Relaxed point defects in Zr3AlC2 (P63/mmc)

Each is one defect in a periodic cell, named by the atoms that it adds and removes. Nearby atoms may have rearranged, and its site needn't be the most stable one. Unless it was free, the lattice is the bulk crystal's, which may come from another functional.

One interstitial He atom (Al6C12HeZr18), relaxed in r2SCAN with the lattice free:
37
Lattice="-5.0054 -2.8898 0 5.0054 -2.8898 0 0 0 20.0038" pbc="T T T"
C -1.641 -4.802 1.388
C 1.645 -4.802 1.388
C 0.002 -1.956 1.388
Zr -3.335 -3.854 2.56
Zr 0.002 -3.854 2.635
Zr -1.666 -0.964 2.56
He 0.002 -3.854 5.018
Al -2.384 -2.476 5.018
Al 2.389 -2.476 5.018
Al 0.002 -0.83 5.018
Zr 0.002 -3.854 7.401
Zr -3.335 -3.854 7.476
Zr -1.666 -0.964 7.476
C -1.641 -4.802 8.648
C 1.645 -4.802 8.648
C 0.002 -1.956 8.648
Zr 0.002 -5.778 10.05
Zr -1.664 -2.892 10.05
Zr 1.668 -2.892 10.05
C -3.335 -3.854 11.467
C 0.002 -3.854 11.466
C -1.666 -0.964 11.467
Zr -1.665 -4.816 12.653
Zr -3.336 -1.927 12.653
Zr 0.002 -1.928 12.653
Al -5.003 -2.89 15.02
Al -1.666 -2.891 15.02
Al 1.67 -2.891 15.02
Zr -1.665 -4.816 17.387
Zr -3.336 -1.927 17.387
Zr 0.002 -1.928 17.387
C -3.335 -3.854 18.573
C 0.002 -3.854 18.574
C -1.666 -0.964 18.573
Zr 0.002 -5.778 19.99
Zr -1.664 -2.892 19.99
Zr 1.668 -2.892 19.99
